Relaxed structures from a DFT study of interstitial H in amorphous In-Ga-Zn oxide (In:Ga:Zn = 5:1:6)

They can include metastable forms and reference structures, such as a clean host or a free molecule. Learned potentials proposed many of the starting structures, and made any amorphous part.

A periodic cell (Ga6HIn30O90Zn36, charge +1), relaxed in r2SCAN:
163
Lattice="12.7773 0 0 0 12.7773 0 0 0 12.7773" pbc="T T T"
O 12.598 3.996 0.071
O 11.745 8.411 0.099
In 1.992 4.482 0.154
O 7.562 0.207 0.342
H 2.366 0.753 0.38
In 8.162 5.057 0.414
Zn 4.251 11.941 0.448
O 7.937 7.032 0.592
In 1.07 8.536 0.645
Zn 8.861 11.575 0.579
O 4.248 4.173 0.83
O 9.06 9.728 0.751
O 2.417 12.721 0.954
Zn 4.817 2.344 1.138
Zn 11.593 0.128 1.53
O 10.094 1.724 1.489
In 11.218 3.472 1.541
O 10.651 5.586 1.455
O 12.665 10.943 1.587
O 5.822 8.816 1.714
In 10.91 9.748 1.687
O 6.618 2.311 1.756
O 5.345 11.876 2.108
Zn 6.744 0.456 2.162
O 2.016 4.907 2.173
O 2.223 9.166 2.186
O 10.083 11.825 2.152
O 12.617 1.611 2.336
In 6.65 7.007 2.29
O 7.468 5.026 2.389
Ga 3.836 4.976 2.486
In 1.831 1.264 2.691
O 4.681 6.538 2.703
Zn 3.851 8.285 2.736
O 3.797 1.849 2.816
O 12.692 7.332 2.836
Zn 6.271 10.197 2.908
Zn 1.175 10.627 3.004
Ga 11.411 6.059 3.101
Zn 7.156 3.31 3.241
Zn 9.474 1.472 3.326
O 11.959 4.219 3.421
O 7.975 0.309 3.748
O 10.395 9.434 3.697
Zn 1.15 4.407 3.774
Zn 9.131 11.33 3.788
In 3.994 11.848 3.762
O 1.962 12.254 3.801
O 4.546 9.845 3.867
O 9.052 3.357 3.98
Zn 8.569 5.356 4.128
Zn 12.152 2.232 4.175
O 3.845 4.237 4.2
O 7.441 7.082 4.241
O 7.634 10.114 4.226
O 10.141 6.489 4.345
Zn 8.913 8.342 4.299
O 1.273 2.504 4.517
Ga 4.444 2.451 4.52
In 0.965 7.727 4.604
O 3.078 7.568 4.669
O 5.038 0.522 4.824
O 0.697 9.944 4.806
O 6.254 2.842 4.925
O 10.691 1.323 4.962
O 1.313 5.649 5.259
In 7.045 0.867 5.529
In 11.388 9.763 5.512
In 3.464 5.69 5.712
In 3.952 9.149 5.724
O 9.623 11.22 5.767
In 9.79 3.231 5.961
O 3.426 11.163 5.966
O 12.167 7.907 6.054
Ga 1.883 2.233 6.235
Zn 10.787 6.528 6.213
O 3.708 2.299 6.274
O 8.308 4.981 6.28
In 1.392 11.393 6.253
O 5.508 5.621 6.403
In 7.014 7.02 6.354
O 8.694 8.389 6.38
In 7.646 10.286 6.391
Zn 6.69 3.853 6.576
Zn 4.409 12.713 6.569
O 11.221 4.607 6.664
Zn 0.312 5.134 6.795
O 5.703 8.719 6.817
O 6.537 12.03 6.833
In 10.587 12.76 6.769
O 1.428 0.599 6.927
O 8.103 2.068 6.901
O 12.101 11.243 6.911
O 2.734 8.242 7.301
O 1.013 3.364 7.385
O 10.662 1.972 7.547
O 3.243 4.941 7.674
Zn 8.946 5.346 8.145
O 10.298 6.769 8.115
Zn 4.409 2.39 8.207
Zn 5.009 5.294 8.335
O 4.362 0.393 8.401
In 12.25 2.644 8.546
O 5.944 3.551 8.47
O 0.776 6.116 8.512
O 7.994 10.099 8.489
O 1.679 10.996 8.534
O 7.531 6.732 8.611
Ga 1.421 7.884 8.575
In 8.972 8.271 8.649
In 4.451 8.368 8.607
Zn 12.615 10.439 8.715
Zn 5.798 11.828 8.661
O 9.7 12.652 8.779
In 2.138 0.311 8.939
In 8.917 1.81 8.919
In 2.04 4.369 9.257
Zn 11.806 6.593 9.311
O 12.575 8.521 9.277
O 4.663 10.305 9.294
O 8.882 3.887 9.363
O 2.914 2.372 9.495
O 4.886 6.66 9.628
O 0.2 1.001 9.652
O 2.629 8.329 9.954
In 8.993 11.06 10.034
Zn 7.008 3.722 10.128
O 0.143 3.798 10.1
O 11.341 10.826 10.079
Zn 6.646 6.827 10.418
O 6.827 11.889 10.404
In 2.791 10.432 10.534
In 11.353 0.03 10.571
O 9.506 8.964 10.608
O 7.545 1.861 10.738
O 10.588 2.083 10.675
Zn 10.331 4.105 10.755
Zn 5.907 10.221 10.832
O 10.896 5.928 10.865
O 2.554 12.504 10.914
O 2.951 4.957 11.087
Zn 11.539 9.15 11.054
Zn 3.362 1.552 11.222
Zn 2.783 6.939 11.242
O 6.645 8.55 11.322
O 6.68 5.062 11.482
Ga 6.542 0.515 11.584
In 0.25 2.269 11.592
O 9.584 12.349 11.65
O 1.229 10.008 11.902
Zn 4.828 5.326 12.104
O 4.381 10.388 12.111
Zn 8.417 8.493 12.236
O 4.906 0.982 12.309
O 12.388 0.395 12.428
In 9.123 1.629 12.358
O 2.121 2.343 12.536
O 9.477 3.704 12.522
O 1.157 6.618 12.52
In 11.875 6.19 12.637
O 4.115 7.042 12.601
Zn 5.115 8.618 12.742
Zn 0.935 11.713 12.713

A periodic cell (Ga6HIn30O90Zn36, charge +1), relaxed in HSE06:
163
Lattice="12.7773 0 0 0 12.7773 0 0 0 12.7773" pbc="T T T"
O 12.601 3.983 0.057
In 1.986 4.466 0.146
O 11.758 8.42 0.107
O 7.585 0.233 0.337
H 2.357 0.79 0.369
In 8.111 5.052 0.406
Zn 4.259 11.961 0.443
O 7.924 7.021 0.61
In 1.077 8.546 0.628
Zn 8.892 11.596 0.563
O 9.096 9.746 0.726
O 4.24 4.168 0.827
O 2.425 12.758 0.937
Zn 4.816 2.343 1.141
O 10.695 5.583 1.449
Zn 11.603 0.141 1.537
O 10.109 1.759 1.486
In 11.244 3.485 1.538
O 12.664 10.943 1.605
O 5.82 8.795 1.733
In 10.915 9.765 1.69
O 6.602 2.304 1.779
O 10.089 11.841 2.148
O 5.35 11.873 2.114
Zn 6.752 0.452 2.164
O 2.01 4.856 2.162
O 2.212 9.147 2.178
O 12.641 1.607 2.34
In 6.63 6.987 2.303
O 7.455 5.02 2.384
Ga 3.82 4.962 2.482
In 1.841 1.249 2.705
O 4.659 6.526 2.69
Zn 3.84 8.278 2.746
O 3.79 1.859 2.824
O 12.706 7.308 2.885
Zn 6.261 10.18 2.921
Zn 1.187 10.605 3.018
Ga 11.413 6.055 3.108
Zn 9.476 1.496 3.33
Zn 7.152 3.309 3.25
O 11.954 4.21 3.418
O 10.405 9.449 3.694
O 7.982 0.324 3.76
Zn 1.142 4.402 3.78
Zn 9.138 11.344 3.787
In 4.011 11.841 3.766
O 2 12.238 3.758
O 4.535 9.842 3.878
O 9.038 3.362 4.002
Zn 8.562 5.363 4.137
Zn 12.159 2.231 4.169
O 3.852 4.238 4.199
O 7.425 7.084 4.24
O 7.644 10.124 4.227
O 10.125 6.505 4.322
Zn 8.91 8.348 4.302
Ga 4.44 2.447 4.521
O 1.279 2.489 4.522
In 0.957 7.713 4.64
O 3.063 7.559 4.697
O 5.042 0.513 4.824
O 0.713 9.946 4.834
O 6.245 2.831 4.938
O 10.697 1.336 4.973
O 1.313 5.636 5.269
In 7.044 0.873 5.53
In 11.41 9.783 5.492
In 3.455 5.671 5.708
In 3.936 9.142 5.725
O 9.645 11.232 5.763
In 9.787 3.233 5.969
O 12.143 7.926 6.046
O 3.414 11.147 5.968
Ga 1.884 2.213 6.235
Zn 10.765 6.543 6.202
O 3.703 2.296 6.265
O 8.296 4.981 6.281
In 6.98 7.041 6.345
In 1.398 11.355 6.318
O 5.493 5.632 6.393
O 8.652 8.392 6.379
In 7.69 10.315 6.379
Zn 6.675 3.873 6.565
O 11.204 4.63 6.615
Zn 4.411 12.687 6.56
Zn 0.303 5.109 6.803
O 5.655 8.697 6.825
O 6.551 12.026 6.821
In 10.593 12.772 6.767
O 1.455 0.577 6.935
O 8.134 2.041 6.896
O 12.094 11.247 6.914
O 2.693 8.286 7.315
O 1 3.338 7.377
O 10.687 1.981 7.551
O 3.225 4.941 7.67
Zn 8.925 5.357 8.138
O 10.273 6.786 8.113
Zn 4.411 2.382 8.192
Zn 4.995 5.297 8.321
O 4.374 0.386 8.385
O 5.938 3.558 8.462
O 0.771 6.114 8.516
O 8.033 10.12 8.465
O 1.664 10.998 8.546
In 12.286 2.588 8.558
O 7.514 6.74 8.607
Ga 1.406 7.882 8.592
In 8.94 8.271 8.643
In 4.412 8.379 8.598
Zn 12.597 10.44 8.731
Zn 5.804 11.823 8.66
O 9.718 12.668 8.772
In 2.158 0.301 8.941
In 8.94 1.816 8.911
In 2.039 4.357 9.252
Zn 11.79 6.598 9.292
O 12.562 8.521 9.285
O 4.662 10.295 9.303
O 8.895 3.884 9.351
O 2.92 2.366 9.479
O 4.866 6.677 9.599
O 0.211 0.965 9.665
O 2.612 8.336 9.963
In 9.009 11.072 10.015
Zn 7.02 3.715 10.116
O 0.165 3.76 10.085
O 11.33 10.835 10.099
Zn 6.611 6.836 10.411
O 6.839 11.886 10.402
In 11.356 0.03 10.589
O 9.482 8.969 10.591
In 2.809 10.431 10.553
O 7.569 1.856 10.721
O 10.613 2.086 10.701
Zn 10.319 4.115 10.766
Zn 5.907 10.225 10.835
O 10.931 5.925 10.873
O 2.595 12.496 10.89
Zn 11.484 9.133 11.05
O 2.927 4.953 11.085
Zn 3.374 1.545 11.212
Zn 2.783 6.935 11.244
O 6.65 8.554 11.325
O 6.662 5.057 11.47
Ga 6.57 0.518 11.576
In 0.25 2.261 11.591
O 9.576 12.367 11.627
O 1.272 10.027 11.929
Zn 4.81 5.316 12.103
O 4.396 10.394 12.12
O 4.932 0.987 12.293
Zn 8.405 8.494 12.256
O 12.392 0.393 12.428
In 9.139 1.646 12.355
O 2.12 2.343 12.505
O 9.429 3.718 12.512
O 1.159 6.623 12.543
In 11.891 6.199 12.639
O 4.134 7.046 12.576
Zn 0.943 11.717 12.749
Zn 5.131 8.619 12.75

A periodic cell (Ga6HIn30O90Zn36, charge +1), relaxed in r2SCAN:
163
Lattice="12.7773 0 0 0 12.7773 0 0 0 12.7773" pbc="T T T"
In 1.94 4.605 0.062
O 12.497 4.013 0.176
Zn 5.467 8.419 0.178
O 7.634 0.155 0.278
Zn 4.34 12.155 0.463
In 1.075 8.518 0.65
Zn 9.076 11.588 0.611
In 8.346 5.189 0.666
O 7.626 7.084 0.733
O 4.311 4.088 0.821
O 9.25 9.709 0.782
Zn 5.116 2.366 1.13
O 10.246 1.719 1.336
Zn 11.737 0.031 1.419
O 10.416 5.634 1.355
O 2.624 12.605 1.376
O 12.674 10.855 1.55
O 6.891 2.325 1.712
In 11.063 9.489 1.787
In 2.002 1.899 1.89
In 11.33 3.374 1.861
Zn 6.937 0.442 2.113
O 5.595 8.753 2.06
O 5.443 12.014 2.106
O 2.011 4.183 2.16
O 12.754 1.618 2.269
O 10.125 11.993 2.259
Ga 3.784 4.731 2.508
In 6.422 6.862 2.507
O 1.93 8.893 2.483
O 7.523 5.013 2.616
O 4.407 6.409 2.57
O 12.266 7.675 2.672
O 3.919 1.868 2.793
Zn 3.756 8.31 2.769
Ga 11.155 6.242 2.991
Zn 1.132 10.741 3.033
Zn 5.961 10.357 3.091
Zn 9.787 1.1 3.251
Zn 7.516 3.138 3.282
O 11.975 4.627 3.346
In 3.692 12.384 3.348
O 8.031 0.252 3.739
O 10.22 9.504 3.725
O 9.428 3.082 3.756
O 4.082 10.339 3.803
Zn 9.053 11.226 3.781
Zn 1.005 4.303 3.884
O 1.591 12.424 4.086
Zn 0.1 1.083 4.183
O 3.945 4.233 4.274
O 9.942 6.605 4.31
Zn 8.735 8.383 4.341
O 7.447 10.121 4.284
Zn 8.421 5.407 4.356
O 7.242 7.102 4.394
In 0.95 7.849 4.363
O 1.363 2.528 4.577
Ga 4.498 2.457 4.593
O 3.168 7.673 4.656
O 4.916 0.53 4.836
O 0.614 9.975 4.784
O 11.071 1.049 4.889
O 6.365 2.769 4.916
O 1.357 5.783 5.103
In 7.013 0.76 5.47
In 11.336 9.772 5.497
In 3.741 9.406 5.628
In 10.103 3.096 5.738
In 3.463 5.791 5.679
O 9.548 11.161 5.807
O 12.147 7.889 5.891
Zn 10.804 6.518 6.114
In 1.254 11.603 6.12
O 8.414 4.611 6.174
Ga 1.97 2.317 6.277
O 3.797 2.412 6.375
O 11.314 4.652 6.445
O 5.516 5.636 6.4
O 8.566 8.418 6.418
In 7.609 10.354 6.438
Zn 6.594 3.929 6.486
In 6.795 7.229 6.453
O 3.207 11.157 6.492
Zn 4.362 12.647 6.553
In 10.444 0.032 6.716
O 8.535 1.512 6.671
Zn 0.371 5.205 6.677
O 5.499 8.88 6.762
O 12.044 11.284 6.876
O 6.409 12.023 6.87
O 1.386 0.742 7.033
O 2.525 8.334 7.212
O 1.11 3.495 7.402
O 10.793 2.044 7.53
O 3.221 5.226 7.703
Zn 8.892 5.282 7.975
O 10.229 6.715 8.02
Zn 4.492 2.355 8.299
O 4.324 0.391 8.431
O 5.997 3.58 8.424
Zn 5.019 5.309 8.367
O 0.681 6.11 8.447
In 12.398 2.626 8.537
O 7.47 6.696 8.532
Ga 1.262 7.876 8.476
In 4.231 8.477 8.454
O 7.974 10.093 8.527
In 8.938 8.233 8.63
Zn 12.44 10.44 8.619
Zn 5.711 11.825 8.723
In 8.954 1.8 8.785
O 1.459 11.125 8.759
O 9.801 12.676 8.836
In 2.163 0.367 9.006
O 8.899 3.841 9.242
In 2.06 4.42 9.233
Zn 11.72 6.502 9.242
O 12.42 8.515 9.172
O 4.545 10.297 9.425
O 4.832 6.843 9.535
O 2.963 2.414 9.567
O 0.248 1.036 9.739
O 2.452 8.333 9.889
In 8.993 11.067 10.048
O 0.204 3.832 10.118
O 11.283 10.774 10.111
Zn 7.104 3.725 10.187
Zn 6.597 6.855 10.377
In 2.583 10.439 10.359
O 6.771 11.805 10.432
O 7.578 1.796 10.6
O 9.412 8.884 10.614
In 11.415 12.768 10.589
Zn 10.22 4.113 10.739
O 10.718 2.126 10.838
O 10.855 5.916 10.842
Zn 5.836 10.136 10.866
Zn 3.216 6.966 10.961
Zn 11.376 9.027 10.957
O 2.991 5.016 11.053
O 2.631 12.486 11.058
Zn 3.311 1.591 11.338
O 6.627 5.147 11.361
O 6.69 8.547 11.385
Ga 6.606 0.499 11.537
In 0.069 2.338 11.643
O 9.639 12.347 11.645
Zn 4.926 5.304 12.229
O 4.988 1.066 12.283
O 9.073 3.752 12.289
O 1.922 10.05 12.299
O 12.567 0.307 12.408
In 9.129 1.673 12.351
Zn 8.43 8.487 12.355
H 3.622 10.067 12.513
O 4.575 10.357 12.463
O 2.027 2.441 12.572
In 11.839 6.129 12.624
O 4.214 7.073 12.553
O 1.116 6.538 12.746
O 11.821 8.373 12.717
Zn 1.351 11.903 12.757

A periodic cell (Ga6HIn30O90Zn36, charge +1), relaxed in HSE06:
163
Lattice="12.7773 0 0 0 12.7773 0 0 0 12.7773" pbc="T T T"
O 1.128 6.526 0.008
O 12.534 4.013 0.149
In 1.954 4.598 0.058
Zn 5.436 8.422 0.182
O 7.662 0.189 0.281
Zn 4.372 12.154 0.483
In 1.111 8.516 0.617
Zn 9.111 11.596 0.609
In 8.429 5.179 0.746
O 7.661 7.05 0.747
O 4.301 4.083 0.823
O 9.298 9.711 0.772
Zn 5.116 2.364 1.124
O 10.468 5.631 1.341
O 10.234 1.809 1.357
O 2.643 12.602 1.374
Zn 11.766 12.766 1.434
O 12.643 10.84 1.582
O 6.862 2.318 1.758
In 11.447 3.353 1.835
In 11.086 9.434 1.79
In 2.023 1.885 1.872
Zn 6.953 0.437 2.127
O 5.598 8.73 2.066
O 5.455 12.009 2.124
O 2.014 4.17 2.151
O 0.008 1.601 2.255
O 10.106 12.071 2.259
Ga 3.782 4.721 2.512
In 6.438 6.852 2.504
O 1.93 8.871 2.456
O 7.539 5.011 2.638
O 4.434 6.386 2.57
O 12.261 7.658 2.693
O 3.906 1.861 2.803
Zn 3.751 8.273 2.769
Ga 11.165 6.217 3
Zn 1.147 10.716 3.023
Zn 5.955 10.335 3.104
Zn 9.777 1.149 3.265
Zn 7.488 3.139 3.316
O 11.986 4.605 3.336
In 3.703 12.378 3.353
O 10.234 9.522 3.716
O 8.027 0.265 3.768
O 9.376 3.086 3.84
O 4.076 10.336 3.808
Zn 9.073 11.249 3.777
Zn 1.022 4.299 3.889
O 1.6 12.411 4.077
Zn 0.104 1.085 4.181
O 3.923 4.23 4.278
O 9.941 6.609 4.293
Zn 8.736 8.4 4.342
O 7.464 10.137 4.283
Zn 8.425 5.415 4.381
O 7.241 7.112 4.389
In 0.934 7.838 4.368
Ga 4.477 2.449 4.601
O 1.353 2.525 4.589
O 3.139 7.658 4.656
O 4.906 0.524 4.843
O 0.63 9.961 4.779
O 11.082 1.049 4.9
O 6.333 2.765 4.946
O 1.346 5.779 5.111
In 7.003 0.771 5.479
In 11.355 9.787 5.474
In 3.715 9.389 5.614
In 3.445 5.781 5.686
In 10.081 3.116 5.775
O 9.576 11.17 5.807
O 12.128 7.905 5.873
Zn 10.784 6.54 6.115
In 1.254 11.605 6.096
O 8.391 4.629 6.2
Ga 1.954 2.308 6.283
O 3.772 2.401 6.369
O 11.295 4.675 6.429
O 5.492 5.668 6.396
In 6.768 7.256 6.436
O 8.535 8.432 6.416
In 7.648 10.384 6.423
Zn 6.569 3.952 6.492
O 3.186 11.132 6.481
Zn 4.361 12.604 6.549
In 10.455 0.043 6.711
O 8.522 1.499 6.69
Zn 0.357 5.194 6.688
O 5.456 8.873 6.748
O 12.058 11.283 6.859
O 6.417 12.017 6.863
O 1.384 0.726 7.033
O 2.511 8.328 7.22
O 1.082 3.476 7.401
O 10.786 2.054 7.532
O 3.205 5.182 7.692
Zn 8.864 5.303 7.996
O 10.204 6.738 8.027
Zn 4.476 2.346 8.28
O 4.319 0.377 8.418
O 5.975 3.58 8.412
Zn 5 5.313 8.363
In 4.211 8.502 8.438
In 12.399 2.591 8.538
O 0.675 6.11 8.454
O 7.452 6.733 8.518
Ga 1.26 7.87 8.49
O 8.015 10.125 8.505
In 8.916 8.251 8.623
Zn 12.447 10.452 8.62
Zn 5.716 11.828 8.728
In 8.937 1.796 8.772
O 1.468 11.126 8.777
O 9.821 12.697 8.835
In 2.16 0.357 8.998
O 8.905 3.83 9.233
In 2.045 4.4 9.225
Zn 11.705 6.519 9.231
O 12.423 8.522 9.171
O 4.549 10.29 9.438
O 4.808 6.871 9.498
O 2.954 2.394 9.557
O 0.238 1.015 9.738
O 2.446 8.34 9.894
In 9.018 11.08 10.031
O 0.208 3.796 10.098
O 11.291 10.794 10.112
Zn 7.108 3.714 10.186
Zn 6.566 6.874 10.361
In 2.588 10.435 10.353
O 6.779 11.803 10.437
In 11.409 0 10.61
O 7.591 1.784 10.577
O 9.403 8.901 10.598
Zn 10.191 4.116 10.752
O 10.739 2.135 10.903
O 10.888 5.9 10.85
Zn 3.238 6.949 10.927
Zn 5.84 10.144 10.879
O 2.951 5.012 11.037
Zn 11.365 9.042 10.955
O 2.634 12.483 11.042
Zn 3.326 1.58 11.328
O 6.544 5.152 11.272
O 6.685 8.549 11.409
Ga 6.638 0.501 11.537
In 0.088 2.331 11.628
O 9.632 12.352 11.633
O 8.959 3.767 12.247
Zn 4.925 5.301 12.24
O 5.009 1.055 12.274
O 1.933 10.061 12.291
O 12.575 0.308 12.412
In 9.145 1.698 12.371
Zn 8.428 8.489 12.37
O 4.201 7.068 12.543
H 3.616 10.089 12.511
O 4.572 10.357 12.471
O 2.036 2.431 12.567
In 11.872 6.136 12.612
O 11.858 8.37 12.708
Zn 1.391 11.935 12.718

A periodic cell (Ga6HIn30O90Zn36, charge -1), relaxed in r2SCAN:
163
Lattice="12.7773 0 0 0 12.7773 0 0 0 12.7773" pbc="T T T"
O 1.106 6.408 0.041
O 11.95 8.305 0.002
In 2.003 4.547 0.057
Zn 4.891 5.844 0.065
Zn 5.018 8.851 0.128
O 12.547 3.979 0.197
O 7.581 0.063 0.312
In 1.438 8.398 0.357
O 9.738 9.836 0.429
Zn 4.216 12.089 0.395
Zn 9.144 11.647 0.573
In 8.378 5.335 0.671
O 4.201 4.134 0.792
Zn 5.066 2.426 1.059
O 8.145 7.347 1.095
O 9.998 1.98 1.407
O 10.488 5.478 1.396
O 2.554 12.586 1.394
Zn 11.758 12.686 1.51
O 6.856 2.304 1.583
O 12.599 10.902 1.729
In 11.261 9.289 1.845
In 1.986 1.883 1.887
In 11.424 3.354 1.854
O 5.536 8.809 1.986
Zn 6.865 0.431 2.124
O 5.351 12.012 2.07
O 12.728 1.58 2.215
O 1.977 4.182 2.214
O 4.547 6.356 2.167
O 9.998 12.139 2.25
O 1.944 8.869 2.319
Ga 3.76 4.738 2.545
O 7.426 5.052 2.516
In 6.546 7.024 2.467
Zn 3.726 8.204 2.646
O 3.894 1.933 2.789
O 12.291 7.496 2.768
Zn 1.212 10.636 3.026
Ga 11.147 6.101 3.075
Zn 5.925 10.388 3.081
Zn 9.615 1.166 3.19
Zn 7.391 3.167 3.156
In 3.662 12.4 3.352
O 11.929 4.472 3.515
O 10.247 9.492 3.684
O 7.9 0.325 3.793
O 4.069 10.339 3.802
Zn 9.064 11.271 3.772
O 9.208 3.345 3.927
Zn 1.03 4.263 3.961
Zn 0.091 0.98 4.141
O 1.575 12.341 4.117
O 7.478 10.104 4.176
O 3.92 4.36 4.309
Zn 8.436 5.265 4.317
O 9.899 6.548 4.32
Zn 8.773 8.329 4.307
O 7.221 7.109 4.382
In 0.931 7.731 4.391
O 3.17 7.511 4.473
O 11.006 1.037 4.639
O 1.32 2.449 4.588
Ga 4.403 2.514 4.606
O 6.274 2.84 4.771
O 0.662 9.849 4.789
O 4.778 0.572 4.904
O 1.324 5.707 5.243
In 3.821 9.206 5.517
In 11.344 9.726 5.521
In 6.944 0.942 5.595
In 10.349 2.947 5.615
O 12.085 7.806 5.844
O 9.567 11.126 5.771
In 3.4 5.783 5.914
Zn 10.684 6.516 6.17
In 1.284 11.473 6.154
Ga 1.902 2.266 6.312
O 8.12 5.077 6.305
In 7.575 10.278 6.339
O 3.703 2.607 6.357
Zn 6.537 3.919 6.423
O 8.626 8.387 6.402
O 8.775 1.531 6.496
In 6.95 7.017 6.48
O 3.211 10.864 6.516
Zn 4.313 12.404 6.504
O 11.163 4.626 6.558
O 5.449 5.59 6.625
O 5.61 8.76 6.654
In 10.407 12.772 6.73
Zn 0.242 5.146 6.774
O 6.429 11.992 6.775
O 12.06 11.223 6.913
O 1.57 0.605 6.997
O 11.29 1.819 7.146
O 2.741 7.928 7.079
O 1.042 3.431 7.448
O 6.415 2.304 7.596
O 3.304 5.133 7.914
Zn 4.535 2.175 8.148
Zn 8.903 5.295 8.104
O 10.231 6.747 8.095
O 4.25 0.228 8.353
Ga 1.388 7.792 8.386
In 4.364 8.45 8.392
O 7.987 10.156 8.436
O 0.699 6.049 8.489
In 8.283 1.848 8.598
In 12.253 2.644 8.623
Zn 5.072 5.223 8.617
In 8.965 8.307 8.649
Zn 5.752 11.807 8.637
O 7.519 6.78 8.73
O 9.612 0.141 8.821
Zn 12.55 10.412 8.783
O 1.576 11.054 8.842
O 12.548 8.5 8.874
In 2.141 0.305 9.026
O 8.871 3.779 9.251
In 2.027 4.304 9.264
Zn 11.767 6.697 9.303
O 4.718 10.246 9.327
O 3.061 2.354 9.502
H 5.976 4.192 9.537
O 4.922 6.903 9.634
O 0.214 1.019 9.746
O 2.568 8.348 9.76
In 8.928 11.207 9.957
O 11.206 10.819 10.123
O 0.172 3.783 10.169
O 6.803 11.912 10.354
Zn 6.645 6.962 10.53
In 2.827 10.433 10.492
In 11.331 0.07 10.579
O 9.261 9.029 10.631
O 7.454 1.888 10.734
Zn 10.266 4.104 10.682
Zn 7.247 3.962 10.753
O 10.893 5.908 10.847
Zn 3.272 6.87 10.795
Zn 5.962 10.205 10.839
O 10.766 2.202 11.023
O 2.924 5.01 11.023
O 2.595 12.543 11.093
Zn 3.345 1.604 11.291
Zn 11.019 9.427 11.506
Ga 6.558 0.496 11.599
O 6.605 8.613 11.64
O 9.56 12.47 11.601
In 0.079 2.289 11.703
O 6.614 5.541 11.937
O 1.477 10.105 12.042
O 8.813 3.89 12.083
O 4.453 10.532 12.097
O 4.941 1.067 12.314
O 12.473 0.279 12.444
In 9.05 1.761 12.356
Zn 8.38 8.632 12.461
O 2.049 2.4 12.571
In 11.857 6.115 12.645
O 3.72 7.466 12.583
Zn 1.3 11.923 12.682

A periodic cell (Ga6HIn30O90Zn36, charge -1), relaxed in HSE06:
163
Lattice="12.7773 0 0 0 12.7773 0 0 0 12.7773" pbc="T T T"
Zn 4.955 5.757 0.043
O 1.108 6.455 0.039
O 11.896 8.309 0.019
In 1.999 4.574 0.061
Zn 5.034 8.812 0.138
O 12.572 3.991 0.167
O 7.61 0.104 0.314
In 1.29 8.454 0.42
O 9.709 9.848 0.449
Zn 4.236 12.075 0.387
Zn 9.16 11.675 0.593
In 8.403 5.33 0.66
O 4.206 4.114 0.803
Zn 5.058 2.399 1.054
O 8.115 7.326 1.069
O 9.998 2.027 1.429
O 10.511 5.513 1.357
O 2.567 12.592 1.389
Zn 11.799 12.667 1.519
O 6.827 2.299 1.621
O 12.591 10.861 1.743
In 11.455 3.368 1.814
In 1.99 1.881 1.863
In 11.213 9.305 1.866
O 5.52 8.779 2.012
Zn 6.869 0.43 2.129
O 5.359 12.002 2.063
O 12.742 1.588 2.213
O 1.981 4.181 2.195
O 4.569 6.315 2.241
O 1.97 8.881 2.308
O 10.029 12.17 2.265
O 7.461 5.055 2.501
In 6.551 7.005 2.466
Ga 3.76 4.71 2.553
Zn 3.711 8.125 2.639
O 3.87 1.925 2.794
O 12.293 7.537 2.778
Ga 11.158 6.123 3.041
Zn 1.22 10.63 3.033
Zn 5.905 10.364 3.093
Zn 9.639 1.197 3.217
Zn 7.389 3.183 3.164
In 3.672 12.404 3.336
O 11.954 4.502 3.441
O 10.236 9.518 3.7
O 7.918 0.33 3.792
O 4.072 10.376 3.844
Zn 9.06 11.297 3.786
O 9.193 3.346 3.969
Zn 1.033 4.276 3.953
Zn 0.098 1.019 4.14
O 1.577 12.357 4.109
O 7.476 10.121 4.189
O 3.876 4.334 4.323
Zn 8.456 5.282 4.318
O 9.905 6.572 4.275
Zn 8.76 8.348 4.316
O 7.222 7.111 4.371
In 0.901 7.746 4.426
O 3.129 7.538 4.499
O 1.321 2.469 4.601
Ga 4.401 2.5 4.603
O 11.029 1.079 4.711
O 6.261 2.835 4.773
O 0.654 9.865 4.794
O 4.798 0.558 4.879
O 1.313 5.726 5.238
In 3.795 9.222 5.529
In 11.346 9.764 5.518
In 6.934 0.935 5.576
In 10.313 2.966 5.654
O 12.053 7.849 5.842
O 9.58 11.139 5.785
In 3.385 5.794 5.904
Zn 10.66 6.545 6.148
In 1.268 11.512 6.125
Ga 1.921 2.256 6.306
O 8.104 5.096 6.306
In 7.592 10.297 6.338
O 3.715 2.536 6.353
Zn 6.53 3.921 6.417
O 8.585 8.394 6.403
O 8.738 1.501 6.473
O 11.169 4.666 6.464
In 6.921 7.028 6.457
O 3.168 10.883 6.506
Zn 4.344 12.369 6.478
O 5.43 5.603 6.6
In 10.396 0.017 6.741
O 5.57 8.752 6.653
Zn 0.235 5.143 6.774
O 6.424 11.983 6.766
O 12.065 11.254 6.905
O 1.474 0.633 7.031
O 2.738 7.936 7.104
O 11.071 1.9 7.309
O 1.046 3.428 7.417
O 6.433 2.315 7.61
O 3.295 5.088 7.878
Zn 8.866 5.321 8.113
O 10.204 6.77 8.085
Zn 4.553 2.152 8.15
O 4.251 0.207 8.328
Ga 1.396 7.787 8.41
In 4.357 8.446 8.398
O 7.997 10.168 8.427
O 0.705 6.047 8.486
In 8.319 1.859 8.571
In 12.38 2.518 8.593
Zn 5.06 5.234 8.594
In 8.931 8.314 8.646
Zn 5.754 11.79 8.643
O 7.497 6.798 8.72
O 9.576 0.125 8.816
Zn 12.56 10.416 8.783
O 12.56 8.504 8.869
O 1.591 11.038 8.882
In 2.18 0.262 9.022
O 8.868 3.787 9.249
In 2.03 4.301 9.254
Zn 11.757 6.706 9.264
O 4.709 10.233 9.333
O 3.057 2.332 9.489
H 5.962 4.179 9.51
O 4.905 6.897 9.619
O 0.242 0.943 9.773
O 2.571 8.335 9.784
In 8.927 11.215 9.95
O 0.198 3.714 10.129
O 11.211 10.832 10.123
O 6.802 11.906 10.369
Zn 6.618 6.959 10.53
In 2.824 10.401 10.512
In 11.337 0.059 10.617
O 9.253 9.045 10.617
O 7.493 1.884 10.734
Zn 7.287 3.943 10.732
Zn 10.29 4.076 10.665
O 10.934 5.882 10.82
Zn 3.276 6.868 10.829
Zn 5.939 10.211 10.854
O 2.878 5.004 11.019
O 10.795 2.177 11.055
O 2.635 12.526 11.092
Zn 3.349 1.603 11.286
Zn 10.987 9.449 11.511
Ga 6.59 0.51 11.595
O 6.611 8.617 11.626
O 9.565 12.46 11.603
In 0.103 2.286 11.692
O 6.668 5.505 11.903
O 8.858 3.88 12.096
O 1.466 10.104 12.052
O 4.433 10.49 12.114
O 4.96 1.056 12.298
In 9.08 1.765 12.367
O 12.497 0.284 12.455
Zn 8.369 8.637 12.461
O 2.055 2.411 12.569
In 11.87 6.116 12.608
O 3.852 7.348 12.59
Zn 1.341 11.946 12.644
